Relaxed structures from a DFT study of trimethyl(pyrrolidino)silane adsorbed on hydroxylated monoclinic HfO2(-111), with 2.3 terminal OH and 2.3 bridging OH per nm²

They can include metastable forms and reference structures, such as a clean host or a free molecule. Learned potentials proposed many of the starting structures, and made any amorphous part.

A slab (C7H29Hf36NO78Si), relaxed in r2SCAN+rVV10 with the first 45 atoms held:
152
Lattice="11.8704 0 0 -4.9449 11.0328 0 0 0 35" pbc="T T F"
H 5.751 0.775 5.004
H 0.148 4.439 5
H 6.411 8.122 5.001
O 6.536 0.742 5.556
O 0.933 4.409 5.553
O 7.196 8.091 5.554
H 7.313 2.317 5.789
H 1.708 5.995 5.787
H -3.897 9.674 5.787
O 7.827 3.063 6.194
O 2.221 6.74 6.193
O -3.384 10.418 6.194
O 10.59 0.437 6.717
O 4.985 4.115 6.717
O -0.62 7.793 6.717
O 4.18 0.523 6.891
O -1.425 4.201 6.891
O 4.84 7.878 6.891
O 1.743 1.992 7.309
Hf 9.5 2.307 7.263
O 8.008 5.67 7.308
Hf 3.895 5.984 7.263
O 2.403 9.348 7.307
Hf -1.71 9.662 7.263
Hf 6.26 0.164 7.485
O 8.253 0.694 7.528
Hf 3.756 2.563 7.468
Hf 0.655 3.841 7.484
O 2.648 4.372 7.528
Hf -1.849 6.241 7.467
Hf 6.92 7.519 7.484
O -2.957 8.05 7.527
Hf 4.416 9.918 7.467
Hf 0.508 0.409 7.787
Hf 6.774 4.087 7.787
Hf 1.168 7.764 7.787
O 5.817 2.115 8.188
O 0.213 5.793 8.187
O 6.478 9.47 8.187
O -0.555 2.245 8.378
O 5.71 5.923 8.378
O 0.104 9.6 8.378
O 8.502 3.201 8.729
O 2.897 6.879 8.728
O -2.708 10.556 8.728
O 3.7 2.765 9.434
O -1.907 6.439 9.433
O 4.358 10.119 9.433
O 6.614 0.15 9.788
O 1.006 3.827 9.794
O 7.273 7.501 9.784
O 0.204 0.304 9.945
O 6.471 3.975 9.939
O 0.864 7.652 9.936
Hf 5.492 1.978 10.294
Hf -0.111 5.651 10.29
Hf 6.153 9.334 10.294
Hf 5.996 5.953 10.54
Hf 0.391 9.63 10.542
O 4.226 0.414 10.617
Hf -0.275 2.285 10.598
O -1.381 4.09 10.616
O 4.885 7.768 10.615
O 9.625 1.678 10.689
O 4.018 5.361 10.672
Hf 2.906 7.173 10.75
O -1.586 9.036 10.669
Hf -2.702 10.852 10.746
Hf 8.523 3.493 10.758
Hf 8.363 0.11 10.981
Hf 2.755 3.799 10.981
Hf -2.849 7.476 10.976
O 1.772 1.8 11.349
O 8.036 5.467 11.35
O 2.429 9.145 11.35
O 7.242 1.954 11.512
O 1.626 5.63 11.512
O -3.976 9.309 11.496
O 4.556 3.014 11.839
O -1.049 6.678 11.84
O 5.209 10.352 11.846
O -0.291 2.548 12.634
O 5.985 6.21 12.572
O 0.375 9.873 12.57
O 3.2 7.198 12.921
O -2.407 10.871 12.911
O 8.82 3.532 12.955
O 2.437 3.664 13.077
O -3.188 7.349 13.062
O 3.08 10.999 13.071
Hf 1.463 1.682 13.485
Hf 7.735 5.356 13.487
Hf 2.127 9.034 13.51
O 5.594 1.385 13.709
O 6.256 8.741 13.747
Hf 7.593 1.919 13.768
Hf 4.497 3.202 13.801
O -0.009 5.071 13.838
Hf 1.987 5.6 13.8
Hf -1.106 6.902 13.793
Hf -3.621 9.282 13.792
Hf 5.148 10.56 13.81
O 0.241 0.089 13.995
O 6.51 3.763 14.016
Hf 5.005 7.141 14.033
O 0.908 7.445 14.004
Hf -0.6 10.821 14.025
Hf -1.282 3.483 14.225
O 9.643 1.544 14.399
O 4.075 5.243 14.404
O -1.555 8.92 14.409
O -2.359 5.395 14.531
O 3.273 1.657 14.565
O 3.919 9.014 14.577
O 0.532 2.689 15.085
O 6.691 6.387 15.106
O 1.062 10.054 15.087
H 1.053 3.43 15.482
H 7.2 7.15 15.485
H 1.586 10.828 15.46
O 7.275 1.224 15.682
O -3.904 8.716 15.737
O 1.799 5.024 15.754
H 8.267 3.775 15.975
H 11.312 0.437 16.197
H 8.102 1.107 16.154
H 2.658 4.979 16.185
H -3.093 8.68 16.251
H -0.395 5.415 16.488
H -2.609 6.411 16.626
N -1.591 3.636 16.707
C 8.79 3.648 16.927
H 9.711 0.322 16.992
C 10.758 0.602 17.122
C -1.089 4.983 17.209
H 1.585 1.928 17.333
H 8.446 2.7 17.339
C -2.314 5.841 17.506
Si -0.823 2.34 17.737
H 7.463 5.206 17.653
H 1.337 3.617 17.753
C 8.468 4.825 17.839
H 6.228 10.956 17.875
C 1.014 2.6 17.975
H -0.512 4.841 18.128
H -2.122 6.538 18.323
H 8.534 4.52 18.886
H 1.271 2.386 19.016
C 10.27 2.458 19.445
H 9.196 2.271 19.459
H -1.418 3.421 19.927
H 10.74 1.694 20.07

A slab (C7H29Hf36NO78Si), relaxed in r2SCAN+rVV10 with the first 45 atoms held:
152
Lattice="11.8704 0 0 -4.9449 11.0328 0 0 0 35" pbc="T T F"
H 5.751 0.775 5.004
H 0.148 4.439 5
H 6.411 8.122 5.001
O 6.536 0.742 5.556
O 0.933 4.409 5.553
O 7.196 8.091 5.554
H 7.313 2.317 5.789
H 1.708 5.995 5.787
H -3.897 9.674 5.787
O 7.827 3.063 6.194
O 2.221 6.74 6.193
O -3.384 10.418 6.194
O 10.59 0.437 6.717
O 4.985 4.115 6.717
O -0.62 7.793 6.717
O 4.18 0.523 6.891
O -1.425 4.201 6.891
O 4.84 7.878 6.891
O 1.743 1.992 7.309
Hf 9.5 2.307 7.263
O 8.008 5.67 7.308
Hf 3.895 5.984 7.263
O 2.403 9.348 7.307
Hf -1.71 9.662 7.263
Hf 6.26 0.164 7.485
O 8.253 0.694 7.528
Hf 3.756 2.563 7.468
Hf 0.655 3.841 7.484
O 2.648 4.372 7.528
Hf -1.849 6.241 7.467
Hf 6.92 7.519 7.484
O -2.957 8.05 7.527
Hf 4.416 9.918 7.467
Hf 0.508 0.409 7.787
Hf 6.774 4.087 7.787
Hf 1.168 7.764 7.787
O 5.817 2.115 8.188
O 0.213 5.793 8.187
O 6.478 9.47 8.187
O -0.555 2.245 8.378
O 5.71 5.923 8.378
O 0.104 9.6 8.378
O 8.502 3.201 8.729
O 2.897 6.879 8.728
O -2.708 10.556 8.728
O 3.698 2.763 9.434
O -1.906 6.441 9.435
O 4.359 10.118 9.432
O 6.613 0.151 9.786
O 1.004 3.827 9.796
O 7.277 7.501 9.787
O 0.204 0.305 9.945
O 6.471 3.974 9.939
O 0.863 7.652 9.937
Hf 5.492 1.977 10.293
Hf -0.116 5.655 10.297
Hf 6.157 9.332 10.291
Hf 5.997 5.953 10.539
Hf 0.39 9.63 10.541
O 4.224 0.415 10.616
Hf -0.274 2.286 10.599
O -1.381 4.09 10.617
O 4.886 7.767 10.609
O 9.625 1.677 10.688
O 4.018 5.359 10.673
Hf 2.908 7.174 10.747
O -1.586 9.037 10.675
Hf -2.703 10.856 10.749
Hf 8.523 3.492 10.758
Hf 8.362 0.11 10.975
Hf 2.754 3.795 10.979
Hf -2.844 7.475 10.985
O 2.429 9.146 11.345
O 1.763 1.8 11.357
O 8.037 5.465 11.352
O 7.24 1.952 11.512
O 1.628 5.63 11.511
O -3.975 9.31 11.499
O 4.554 3.008 11.838
O 5.212 10.354 11.838
O -1.051 6.675 11.854
O -0.294 2.555 12.64
O 5.985 6.212 12.569
O 0.38 9.886 12.566
O 3.21 7.203 12.913
O -2.415 10.881 12.915
O 8.821 3.522 12.954
O 2.433 3.661 13.075
O -3.188 7.35 13.07
O 3.082 10.999 13.064
Hf 1.452 1.686 13.506
Hf 7.731 5.351 13.487
Hf 2.128 9.036 13.504
O 5.598 1.386 13.721
O 6.258 8.74 13.742
Hf 7.598 1.913 13.766
Hf 4.496 3.201 13.798
O -0.008 5.071 13.835
Hf 1.995 5.603 13.774
Hf -1.114 6.907 13.822
Hf -3.621 9.285 13.794
Hf 5.154 10.558 13.797
O 0.237 0.088 14.015
O 6.509 3.758 14.012
Hf 5.008 7.142 14.031
O 0.914 7.447 13.975
Hf -0.602 10.825 14.022
Hf -1.279 3.503 14.22
O 9.65 1.534 14.399
O 4.074 5.244 14.393
O -1.555 8.934 14.4
O -2.369 5.387 14.524
O 3.272 1.663 14.567
O 3.921 9.018 14.576
O 0.509 2.695 15.116
O 6.687 6.384 15.104
O 1.059 10.047 15.086
H 1.033 3.443 15.492
H 7.205 7.142 15.483
H 1.585 10.817 15.461
O 7.291 1.21 15.687
O 1.799 5.032 15.73
O -3.897 8.692 15.735
H 8.161 3.496 15.947
H -0.006 6.399 16.035
H 8.106 1.08 16.178
H 2.652 4.99 16.172
H -3.088 8.686 16.255
H -1.725 6.839 16.465
H 10.108 1.572 16.552
N 10.122 3.666 16.77
C 8.641 3.886 16.849
C -0.746 6.518 16.83
H 8.408 4.951 16.872
C 10.298 2.293 17.348
H -0.364 7.306 17.484
H -0.543 2.144 17.667
H 1.228 3.64 17.729
H 7.224 2.542 17.77
Si -0.924 4.925 17.787
C 8.113 3.099 18.061
C 9.267 2.162 18.472
C 0.677 4.239 18.451
H 8.941 1.126 18.59
H 1.32 5.072 18.745
H 7.837 3.767 18.877
H 8.972 5.879 19.027
H 0.491 3.634 19.342
C -1.942 5.421 19.285
H 9.698 2.469 19.427
H -1.357 6.181 19.812
H 9.744 4.612 19.992

A slab (C7H29Hf36NO78Si), relaxed in r2SCAN+rVV10 with the first 45 atoms held:
152
Lattice="11.8704 0 0 -4.9449 11.0328 0 0 0 35" pbc="T T F"
H 5.751 0.775 5.004
H 0.148 4.439 5
H 6.411 8.122 5.001
O 6.536 0.742 5.556
O 0.933 4.409 5.553
O 7.196 8.091 5.554
H 7.313 2.317 5.789
H 1.708 5.995 5.787
H -3.897 9.674 5.787
O 7.827 3.063 6.194
O 2.221 6.74 6.193
O -3.384 10.418 6.194
O 10.59 0.437 6.717
O 4.985 4.115 6.717
O -0.62 7.793 6.717
O 4.18 0.523 6.891
O -1.425 4.201 6.891
O 4.84 7.878 6.891
O 1.743 1.992 7.309
Hf 9.5 2.307 7.263
O 8.008 5.67 7.308
Hf 3.895 5.984 7.263
O 2.403 9.348 7.307
Hf -1.71 9.662 7.263
Hf 6.26 0.164 7.485
O 8.253 0.694 7.528
Hf 3.756 2.563 7.468
Hf 0.655 3.841 7.484
O 2.648 4.372 7.528
Hf -1.849 6.241 7.467
Hf 6.92 7.519 7.484
O -2.957 8.05 7.527
Hf 4.416 9.918 7.467
Hf 0.508 0.409 7.787
Hf 6.774 4.087 7.787
Hf 1.168 7.764 7.787
O 5.817 2.115 8.188
O 0.213 5.793 8.187
O 6.478 9.47 8.187
O -0.555 2.245 8.378
O 5.71 5.923 8.378
O 0.104 9.6 8.378
O 8.502 3.201 8.729
O 2.897 6.879 8.728
O -2.708 10.556 8.728
O 3.699 2.772 9.438
O -1.905 6.443 9.434
O 4.358 10.121 9.433
O 6.611 0.151 9.787
O 1.012 3.824 9.792
O 7.274 7.503 9.784
O 0.204 0.298 9.938
O 6.47 3.978 9.941
O 0.866 7.654 9.938
Hf 5.485 1.981 10.303
Hf -0.11 5.653 10.297
Hf 6.151 9.331 10.294
Hf -0.266 2.276 10.546
Hf 0.392 9.633 10.544
O 4.223 0.411 10.616
O -1.378 4.091 10.619
Hf 5.998 5.956 10.551
O 4.883 7.769 10.614
O 9.625 1.682 10.673
O 4.024 5.359 10.691
O -1.585 9.035 10.674
Hf 8.512 3.495 10.751
Hf 2.907 7.173 10.752
Hf -2.7 10.846 10.752
Hf 8.359 0.121 10.98
Hf 2.761 3.792 11.001
Hf -2.849 7.473 10.984
O 1.769 1.788 11.357
O 8.04 5.472 11.354
O 2.427 9.153 11.351
O 7.235 1.954 11.506
O 1.637 5.629 11.506
O -3.978 9.301 11.505
O -1.051 6.689 11.845
O 5.212 10.363 11.843
O 4.543 2.988 11.866
O -0.286 2.522 12.578
O 6.007 6.245 12.576
O 0.38 9.894 12.578
O 8.813 3.527 12.919
O 3.192 7.224 12.928
O -2.41 10.862 12.916
O 2.41 3.642 13.098
O -3.172 7.338 13.085
O 3.082 11.024 13.074
Hf 1.468 1.671 13.508
Hf 7.739 5.361 13.504
Hf 2.129 9.044 13.505
O -0.011 5.067 13.725
O 5.6 1.388 13.782
Hf 7.59 1.93 13.799
Hf 4.484 3.203 13.846
Hf 1.991 5.604 13.806
Hf -1.106 6.886 13.809
O 6.256 8.751 13.757
Hf -3.622 9.277 13.808
Hf 5.157 10.579 13.803
O 0.245 0.09 14.019
Hf -1.255 3.47 14.033
O 6.515 3.775 13.968
Hf 4.999 7.156 14.04
O 0.903 7.454 14.015
Hf -0.605 10.815 14.042
O 4.071 5.24 14.312
O 9.665 1.571 14.41
O -1.547 8.922 14.424
O 3.245 1.626 14.568
O -2.34 5.344 14.579
O 3.922 9.056 14.561
O 0.422 2.719 15.104
O 6.679 6.373 15.109
O 1.081 10.064 15.112
H 0.942 3.466 15.497
H 7.198 7.127 15.498
H 1.598 10.82 15.496
O 7.342 1.332 15.741
O 1.718 5.043 15.725
O 7.966 8.666 15.74
H 5.373 4.098 16.081
H 3.72 7.019 16.099
H 8.17 1.273 16.225
H -3.098 8.618 16.261
H 2.437 5.137 16.376
H 3.887 3.12 16.452
C 4.856 3.477 16.821
H 5.491 2.615 17.038
H 3.131 9.092 17.074
C 3.989 7.089 17.179
H 5.074 7.208 17.247
H 1.297 7.464 17.155
C 3.205 8.256 17.768
N 3.51 5.896 17.873
H 6.766 5.701 18.041
C 1.865 7.596 18.081
Si 4.57 4.578 18.309
H 1.513 5.478 18.494
C 2.285 6.238 18.635
H 3.69 8.598 18.688
H 1.254 8.162 18.784
C 6.235 5.218 18.865
H 6.861 4.39 19.209
H 2.742 3.245 19.331
C 3.72 3.607 19.656
H 6.147 5.936 19.684
H 2.495 6.313 19.71
H 4.323 2.735 19.917
H 3.576 4.195 20.564
